Relaxed structures from a DFT study of interstitial Al at the Frank partial of vacancy type in Si (Fd-3m)

They can include metastable forms and reference structures, such as a clean host or a free molecule. Learned potentials proposed many of the starting structures, and made any amorphous part.

The defect in the dipole's cell (AlSi616, charge -3), relaxed in r2SCAN:
617
Lattice="21.269 -20.057 -2.2998 19.0102 20.057 1.6686 0 0 15.3992" pbc="T T T"
Si 34.044 -6.091 -0.575
Si 34.072 -3.71 -0.593
Si 36.282 -2.796 -0.618
Si 31.876 -7.107 -0.549
Si 29.649 -3.426 -0.527
Si 22.983 -13.402 -0.359
Si 23.024 -11.053 -0.363
Si 29.723 -10.643 -0.443
Si 25.257 -10.202 -0.391
Si 25.294 -7.849 -0.389
Si 20.75 -7.298 -0.356
Si 27.487 -6.883 -0.424
Si 20.752 -4.988 -0.352
Si 27.517 -4.527 -0.395
Si 22.957 -4.214 -0.36
Si 18.621 -1.133 -0.374
Si 18.409 -17.277 -0.34
Si 20.685 -16.529 -0.346
Si 20.724 -14.18 -0.339
Si 16.167 -13.316 -0.3
Si 16.193 -10.951 -0.292
Si 18.478 -10.338 -0.327
Si 18.506 -8.018 -0.335
Si 14.022 -6.865 -0.291
Si 14.044 -4.534 -0.327
Si 16.354 -4.162 -0.345
Si 22.797 -1.928 -0.296
Si 11.75 -9.689 -0.19
Si 11.73 -7.307 -0.16
Si 24.917 -1.118 -0.249
Si 7.346 -6.033 -0.08
Si 24.927 1.153 -0.136
Si 7.382 -3.624 -0.041
Si 9.655 -2.882 -0.044
Si 2.802 -0.383 0.043
Si 7.299 0.43 0.132
Si 27.224 1.366 0.052
Si 9.538 -0.356 0.248
Si 30.774 0.29 1.088
Si 33 -0.46 1.223
Si 32.933 -2.907 1.319
Si 13.191 -1.362 1.272
Si 39.69 -0.38 1.307
Si 37.444 0.394 1.284
Si 30.761 -6.429 1.414
Si 30.803 -4.039 1.39
Si 15.47 -1.136 1.428
Si 30.59 2.927 1.356
Si 32.861 3.658 1.367
Si 32.899 6.085 1.407
Si 26.36 -13.289 1.54
Si 26.402 -10.918 1.53
Si 28.586 -9.934 1.494
Si 28.635 -7.555 1.493
Si 24.14 -7.155 1.541
Si 26.337 -3.881 1.536
Si 15.443 1.128 1.522
Si 28.512 7.469 1.547
Si 21.837 -17.291 1.578
Si 24.097 -16.503 1.571
Si 17.301 -14.123 1.617
Si 24.129 -14.143 1.563
Si 19.581 -13.426 1.592
Si 19.62 -11.086 1.593
Si 21.878 -10.325 1.567
Si 15.101 -10.087 1.641
Si 21.908 -7.991 1.565
Si 15.109 -7.742 1.627
Si 17.402 -7.239 1.592
Si 17.43 -4.94 1.581
Si 24.144 -4.823 1.557
Si 19.652 -4.226 1.574
Si 12.968 -3.646 1.595
Si 19.633 -1.919 1.562
Si 21.778 -1.151 1.623
Si 17.554 1.948 1.594
Si 23.937 4.189 1.645
Si 26.234 4.58 1.601
Si 26.247 6.922 1.593
Si 21.771 8.043 1.644
Si 28.494 9.826 1.554
Si 21.785 10.363 1.643
Si 24.064 10.995 1.608
Si 24.082 13.355 1.622
Si 12.825 -10.635 1.714
Si 26.116 -1.579 1.687
Si 21.737 1.152 1.665
Si 17.349 4.226 1.671
Si 12.753 4.41 1.736
Si 19.549 5.005 1.657
Si 19.533 7.313 1.667
Si 14.97 7.8 1.71
Si 15.01 10.158 1.714
Si 17.233 11.042 1.68
Si 17.271 13.394 1.681
Si 19.522 14.189 1.659
Si 19.554 16.538 1.668
Si 21.822 17.294 1.657
Si 8.4 -6.958 1.837
Si 10.654 -6.354 1.789
Si 10.661 -3.941 1.837
Si 23.887 1.912 1.758
Si 12.785 6.784 1.751
Si 10.565 10.558 1.77
Si 3.963 -3.542 1.906
Si 6.233 -2.794 1.898
Si 3.975 2.788 1.946
Si 10.679 3.128 1.93
Si 6.211 3.637 1.936
Si 6.232 6.024 1.912
Si 8.409 7.018 1.879
Si 6.179 -0.39 2.031
Si 27.721 0.133 2.038
Si 3.94 0.401 1.981
Si 10.561 0.669 2.231
Si 29.743 -0.708 2.958
Si 12.613 -0.117 3.14
Si 29.617 -3.193 3.242
Si 36.287 -2.791 3.234
Si 36.324 -0.396 3.207
Si 34.094 0.397 3.162
Si 31.899 -7.128 3.327
Si 34.046 -6.067 3.272
Si 34.065 -3.671 3.25
Si 34.009 2.816 3.275
Si 36.277 3.568 3.266
Si 29.609 3.988 3.336
Si 29.726 -10.649 3.412
Si 27.497 -6.834 3.42
Si 27.533 -4.455 3.434
Si 16.467 -1.897 3.374
Si 14.235 1.583 3.443
Si 29.601 6.421 3.396
Si 31.849 7.031 3.352
Si 18.415 -17.276 3.52
Si 20.689 -16.527 3.508
Si 20.726 -14.178 3.513
Si 22.985 -13.397 3.492
Si 23.028 -11.046 3.487
Si 18.475 -10.342 3.523
Si 25.261 -10.187 3.458
Si 18.502 -8.022 3.514
Si 25.303 -7.827 3.458
Si 20.744 -7.303 3.493
Si 20.742 -4.995 3.498
Si 14.04 -4.539 3.521
Si 16.349 -4.166 3.504
Si 22.946 -4.223 3.488
Si 18.611 -1.136 3.475
Si 18.564 1.165 3.523
Si 27.305 3.687 3.534
Si 25.158 7.788 3.521
Si 25.157 10.136 3.522
Si 27.422 10.726 3.484
Si 22.941 14.157 3.548
Si 16.166 -13.321 3.551
Si 16.19 -10.957 3.558
Si 14.018 -6.872 3.557
Si 22.782 -1.94 3.552
Si 24.895 -1.124 3.605
Si 20.71 1.934 3.581
Si 13.958 3.862 3.634
Si 20.643 4.242 3.579
Si 16.147 4.815 3.605
Si 22.859 4.963 3.57
Si 16.139 7.143 3.625
Si 22.873 7.265 3.566
Si 18.364 7.994 3.595
Si 18.385 10.328 3.599
Si 20.637 11.103 3.571
Si 13.915 13.238 3.646
Si 20.669 13.442 3.578
Si 16.13 14.134 3.612
Si 16.156 16.497 3.607
Si 18.407 17.3 3.597
Si 11.749 -9.701 3.656
Si 11.726 -7.314 3.687
Si 24.862 1.145 3.718
Si 11.649 7.471 3.691
Si 11.703 9.851 3.691
Si 13.873 10.867 3.651
Si 7.342 -6.015 3.766
Si 7.38 -3.614 3.807
Si 9.656 -2.879 3.802
Si 9.55 6.287 3.803
Si 2.802 -0.384 3.895
Si 0.555 0.391 3.873
Si 27.14 1.393 3.884
Si 7.348 2.855 3.865
Si 9.528 3.869 3.85
Si 7.298 0.43 3.982
Si 9.538 -0.354 4.096
Si 30.73 0.338 4.95
Si 13.195 -1.362 5.123
Si 32.968 -0.438 5.055
Si 37.447 0.396 5.145
Si 30.74 -6.358 5.224
Si 30.754 -3.928 5.178
Si 32.919 -2.88 5.165
Si 39.692 -0.38 5.163
Si 30.594 2.905 5.232
Si 32.864 3.651 5.221
Si 28.584 -9.92 5.336
Si 28.636 -7.534 5.33
Si 15.474 -1.137 5.282
Si 32.9 6.076 5.261
Si 28.538 7.378 5.342
Si 21.838 -17.291 5.432
Si 24.098 -16.501 5.423
Si 24.13 -14.142 5.414
Si 19.579 -13.427 5.442
Si 26.36 -13.284 5.389
Si 19.618 -11.087 5.443
Si 26.402 -10.911 5.376
Si 21.877 -10.325 5.416
Si 21.907 -7.991 5.413
Si 17.4 -7.239 5.442
Si 24.138 -7.154 5.389
Si 17.427 -4.941 5.43
Si 24.143 -4.823 5.402
Si 19.647 -4.227 5.424
Si 26.336 -3.877 5.379
Si 12.97 -3.645 5.444
Si 19.624 -1.92 5.41
Si 15.445 1.128 5.375
Si 17.557 1.947 5.448
Si 26.248 6.925 5.438
Si 28.506 9.768 5.373
Si 24.055 11.016 5.439
Si 17.298 -14.125 5.47
Si 15.101 -10.088 5.491
Si 15.108 -7.743 5.476
Si 26.092 -1.582 5.542
Si 21.768 -1.151 5.47
Si 21.716 1.151 5.522
Si 17.343 4.224 5.519
Si 23.939 4.187 5.492
Si 26.241 4.586 5.454
Si 19.54 5.006 5.503
Si 19.527 7.314 5.514
Si 21.763 8.046 5.49
Si 21.782 10.367 5.489
Si 17.237 11.041 5.532
Si 17.275 13.394 5.532
Si 24.079 13.37 5.461
Si 19.525 14.189 5.509
Si 19.555 16.538 5.519
Si 21.824 17.293 5.51
Si 12.825 -10.634 5.563
Si 10.655 -6.349 5.635
Si 23.86 1.913 5.623
Si 12.756 4.407 5.585
Si 12.79 6.779 5.6
Si 14.973 7.797 5.561
Si 15.016 10.154 5.567
Si 10.573 10.543 5.634
Si 8.402 -6.954 5.666
Si 10.662 -3.937 5.685
Si 8.408 7.013 5.731
Si 3.966 -3.547 5.758
Si 6.235 -2.796 5.75
Si 27.709 0.125 5.845
Si 3.941 0.4 5.832
Si 3.972 2.787 5.796
Si 10.681 3.125 5.78
Si 6.209 3.635 5.787
Si 6.231 6.021 5.763
Si 6.18 -0.391 5.882
Si 10.559 0.668 6.081
Si 29.718 -0.706 6.821
Si 12.611 -0.118 6.99
Si 34.056 0.395 7.016
Si 31.889 -7.111 7.13
Si 34.042 -6.061 7.11
Si 34.054 -3.665 7.094
Si 29.605 -3.188 7.094
Si 36.279 -2.789 7.082
Si 36.3 -0.395 7.055
Si 33.996 2.815 7.138
Si 36.269 3.566 7.122
Si 29.726 -10.645 7.248
Si 16.478 -1.892 7.229
Si 29.606 3.985 7.213
Si 29.601 6.419 7.245
Si 31.849 7.031 7.201
Si 22.984 -13.398 7.341
Si 23.027 -11.046 7.336
Si 25.26 -10.186 7.305
Si 25.303 -7.827 7.304
Si 20.744 -7.302 7.342
Si 27.496 -6.835 7.263
Si 20.743 -4.994 7.345
Si 27.528 -4.457 7.278
Si 22.945 -4.223 7.335
Si 18.625 -1.133 7.334
Si 14.232 1.582 7.294
Si 25.14 7.849 7.332
Si 25.148 10.178 7.348
Si 27.424 10.731 7.293
Si 18.405 -17.277 7.375
Si 20.683 -16.528 7.361
Si 20.725 -14.178 7.363
Si 16.162 -13.319 7.402
Si 16.19 -10.953 7.408
Si 18.475 -10.341 7.372
Si 18.502 -8.021 7.364
Si 14.025 -6.862 7.406
Si 14.046 -4.531 7.371
Si 16.355 -4.16 7.356
Si 22.768 -1.94 7.401
Si 18.567 1.167 7.382
Si 20.711 1.94 7.443
Si 27.298 3.693 7.383
Si 20.637 4.247 7.422
Si 22.849 4.97 7.409
Si 22.869 7.273 7.407
Si 18.367 7.993 7.447
Si 20.639 11.102 7.422
Si 20.671 13.441 7.428
Si 22.945 14.151 7.402
Si 18.409 17.302 7.449
Si 11.755 -9.682 7.501
Si 11.733 -7.301 7.534
Si 24.875 -1.118 7.457
Si 13.958 3.862 7.485
Si 16.148 4.812 7.458
Si 16.142 7.139 7.476
Si 11.653 7.458 7.54
Si 11.717 9.833 7.54
Si 18.389 10.327 7.45
Si 13.876 10.875 7.496
Si 13.919 13.25 7.489
Si 16.134 14.136 7.462
Si 16.157 16.499 7.459
Si 7.347 -6.032 7.614
Si 24.856 1.151 7.577
Si 7.383 -3.624 7.657
Si 9.656 -2.882 7.654
Si 2.805 -0.386 7.746
Si 0.56 0.391 7.724
Si 27.139 1.383 7.693
Si 7.35 2.853 7.714
Si 9.53 3.866 7.699
Si 9.553 6.282 7.651
Si 7.299 0.427 7.833
Si 9.538 -0.358 7.947
Si 30.676 0.296 8.844
Si 32.937 -0.453 8.912
Si 30.767 -3.995 8.996
Si 32.913 -2.899 9.019
Si 13.193 -1.363 8.973
Si 39.689 -0.381 9.007
Si 37.441 0.395 8.988
Si 30.752 -6.399 9.051
Si 15.472 -1.136 9.131
Si 30.566 2.926 9.139
Si 32.844 3.654 9.079
Si 32.894 6.083 9.115
Si 28.518 7.473 9.144
Si 26.36 -13.287 9.235
Si 26.402 -10.915 9.223
Si 28.586 -9.929 9.178
Si 28.634 -7.548 9.17
Si 24.136 -7.157 9.236
Si 24.138 -4.825 9.249
Si 26.328 -3.887 9.222
Si 15.442 1.129 9.226
Si 26.189 4.73 9.209
Si 26.228 7.031 9.237
Si 28.5 9.83 9.196
Si 21.84 -17.292 9.28
Si 24.099 -16.503 9.27
Si 17.293 -14.123 9.321
Si 24.129 -14.143 9.261
Si 19.575 -13.428 9.292
Si 19.617 -11.087 9.292
Si 21.875 -10.326 9.265
Si 15.113 -10.064 9.339
Si 21.906 -7.992 9.262
Si 15.119 -7.724 9.326
Si 17.411 -7.226 9.292
Si 17.439 -4.929 9.281
Si 19.662 -4.217 9.277
Si 12.97 -3.646 9.295
Si 19.649 -1.909 9.271
Si 21.797 -1.138 9.336
Si 17.553 1.948 9.302
Si 23.927 4.206 9.332
Si 21.77 8.047 9.341
Si 21.786 10.366 9.34
Si 24.063 11.002 9.301
Si 24.082 13.359 9.319
Si 12.839 -10.601 9.412
Si 26.096 -1.588 9.368
Si 21.746 1.167 9.378
Si 17.348 4.225 9.372
Si 12.756 4.403 9.437
Si 19.548 5.006 9.358
Si 19.533 7.314 9.367
Si 14.974 7.796 9.408
Si 15.017 10.153 9.41
Si 17.238 11.04 9.381
Si 17.277 13.392 9.382
Si 19.527 14.188 9.36
Si 19.557 16.537 9.369
Si 21.826 17.291 9.36
Si 8.404 -6.965 9.524
Si 10.656 -6.353 9.486
Si 10.662 -3.94 9.536
Si 23.896 1.927 9.502
Si 12.79 6.775 9.451
Si 10.57 10.555 9.456
Si 3.966 -3.549 9.609
Si 6.236 -2.801 9.6
Si 27.717 0.104 9.634
Si 3.976 2.786 9.645
Si 10.681 3.124 9.63
Si 6.212 3.636 9.635
Si 6.232 6.022 9.609
Si 8.409 7.016 9.574
Si 6.181 -0.396 9.732
Si 3.944 0.398 9.682
Si 10.56 0.665 9.931
Si 29.641 -0.963 10.607
Si 12.611 -0.119 10.84
Si 34.068 -3.704 10.926
Si 29.567 -3.352 10.899
Si 36.279 -2.795 10.926
Si 36.3 -0.399 10.896
Si 34.059 0.385 10.851
Si 31.881 -7.114 10.986
Si 34.044 -6.087 10.953
Si 33.97 2.811 10.994
Si 36.251 3.565 10.978
Si 29.555 4.246 10.982
Si 29.583 6.589 11.043
Si 31.858 7.077 11.046
Si 29.722 -10.644 11.099
Si 27.478 -6.885 11.109
Si 27.491 -4.53 11.12
Si 16.474 -1.892 11.077
Si 14.23 1.581 11.146
Si 27.248 3.924 11.097
Si 18.41 -17.28 11.216
Si 20.685 -16.53 11.206
Si 20.722 -14.181 11.211
Si 22.981 -13.403 11.19
Si 23.022 -11.054 11.185
Si 18.486 -10.325 11.222
Si 25.254 -10.203 11.154
Si 18.515 -8.006 11.214
Si 25.288 -7.851 11.153
Si 20.758 -7.287 11.193
Si 20.763 -4.976 11.198
Si 14.046 -4.533 11.222
Si 16.355 -4.161 11.205
Si 22.97 -4.2 11.191
Si 18.619 -1.132 11.18
Si 18.57 1.168 11.231
Si 25.16 7.809 11.217
Si 25.156 10.149 11.22
Si 27.428 10.716 11.158
Si 16.171 -13.29 11.251
Si 16.202 -10.93 11.258
Si 14.024 -6.864 11.257
Si 22.834 -1.91 11.264
Si 24.961 -1.094 11.321
Si 27.196 1.643 11.282
Si 20.717 1.94 11.292
Si 13.96 3.861 11.337
Si 20.647 4.247 11.279
Si 16.149 4.815 11.308
Si 22.861 4.975 11.266
Si 16.142 7.143 11.326
Si 22.876 7.275 11.262
Si 18.368 7.994 11.298
Si 18.389 10.327 11.301
Si 13.873 10.869 11.337
Si 20.642 11.101 11.273
Si 13.915 13.24 11.326
Si 20.672 13.44 11.28
Si 16.131 14.134 11.308
Si 22.946 14.148 11.254
Si 16.156 16.497 11.303
Si 18.407 17.3 11.295
Si 11.753 -9.685 11.358
Si 11.73 -7.303 11.389
Si 24.956 1.177 11.44
Si 11.65 7.469 11.385
Si 11.705 9.849 11.378
Si 7.348 -6.034 11.467
Si 7.383 -3.627 11.508
Si 9.656 -2.883 11.503
Si 9.529 3.868 11.548
Si 9.55 6.287 11.498
Si 2.803 -0.386 11.595
Si 0.557 0.389 11.571
Si 7.349 2.854 11.563
Si 7.299 0.428 11.682
Si 9.538 -0.357 11.797
Si 30.725 -0.329 12.623
Si 33.035 -0.564 12.742
Al 29.187 1.506 12.688
Si 13.192 -1.363 12.823
Si 37.438 0.391 12.834
Si 30.742 -6.395 12.913
Si 30.757 -3.989 12.866
Si 32.96 -2.971 12.866
Si 39.686 -0.381 12.855
Si 32.833 3.709 12.926
Si 28.585 -9.932 13.034
Si 28.629 -7.553 13.027
Si 15.471 -1.136 12.981
Si 30.467 3.514 13.014
Si 32.907 6.118 12.959
Si 28.528 7.442 13.047
Si 21.839 -17.292 13.127
Si 24.099 -16.503 13.12
Si 24.129 -14.144 13.112
Si 19.577 -13.427 13.14
Si 26.36 -13.289 13.087
Si 19.619 -11.086 13.142
Si 26.4 -10.917 13.075
Si 21.877 -10.328 13.116
Si 21.908 -7.993 13.114
Si 17.41 -7.228 13.142
Si 24.14 -7.163 13.091
Si 17.438 -4.931 13.131
Si 24.149 -4.832 13.108
Si 19.661 -4.218 13.125
Si 26.353 -3.919 13.091
Si 12.969 -3.647 13.145
Si 19.644 -1.912 13.111
Si 15.442 1.128 13.076
Si 17.552 1.949 13.149
Si 26.242 4.615 13.133
Si 26.249 6.946 13.141
Si 28.502 9.806 13.074
Si 17.295 -14.122 13.163
Si 15.111 -10.068 13.193
Si 15.117 -7.728 13.178
Si 26.138 -1.623 13.249
Si 21.79 -1.142 13.173
Si 21.759 1.16 13.219
Si 17.349 4.227 13.222
Si 23.948 4.203 13.188
Si 19.549 5.006 13.209
Si 19.534 7.314 13.217
Si 21.773 8.045 13.194
Si 21.787 10.365 13.193
Si 17.236 11.041 13.231
Si 24.065 10.997 13.157
Si 17.272 13.393 13.23
Si 24.084 13.355 13.171
Si 19.524 14.187 13.209
Si 19.555 16.536 13.218
Si 21.825 17.29 13.21
Si 12.836 -10.61 13.265
Si 10.655 -6.353 13.34
Si 23.911 1.927 13.329
Si 12.755 4.412 13.285
Si 12.787 6.785 13.299
Si 14.972 7.801 13.258
Si 15.013 10.159 13.26
Si 10.566 10.554 13.31
Si 8.403 -6.965 13.379
Si 10.662 -3.94 13.388
Si 6.236 -2.801 13.449
Si 8.408 7.017 13.424
Si 3.966 -3.549 13.459
Si 3.942 0.399 13.53
Si 3.975 2.787 13.494
Si 10.681 3.127 13.479
Si 6.211 3.636 13.484
Si 6.231 6.023 13.458
Si 6.181 -0.394 13.581
Si 10.558 0.669 13.78
Si 27.874 -0.189 13.883
Si 29.837 -1.071 14.67
Si 36.304 -0.399 14.75
Si 12.609 -0.117 14.689
Si 34.06 0.379 14.696
Si 33.979 2.811 14.815
Si 36.257 3.566 14.809
Si 16.475 -1.894 14.925
Si 31.852 7.065 14.907
Si 14.229 1.584 14.994
Si 29.559 4.248 15.02
Si 29.57 6.59 15.02
Si 27.428 10.716 15.021
Si 18.572 1.168 15.073
Si 20.72 1.937 15.13
Si 27.305 3.693 15.069
Si 20.651 4.245 15.127
Si 22.867 4.968 15.116
Si 22.877 7.269 15.115
Si 25.162 7.8 15.075
Si 18.367 7.994 15.147
Si 25.158 10.142 15.075
Si 20.64 11.101 15.123
Si 20.671 13.44 15.129
Si 22.946 14.148 15.104
Si 18.405 17.3 15.145
Si 13.957 3.865 15.185
Si 16.148 4.816 15.157
Si 16.14 7.144 15.175
Si 11.648 7.473 15.237
Si 11.702 9.853 15.234
Si 18.387 10.328 15.151
Si 13.872 10.873 15.193
Si 13.91 13.245 15.185
Si 16.127 14.134 15.159
Si 16.152 16.497 15.153
Si 9.55 6.29 15.349
Si 0.555 0.39 15.419
Si 7.35 2.856 15.413
Si 9.53 3.871 15.398
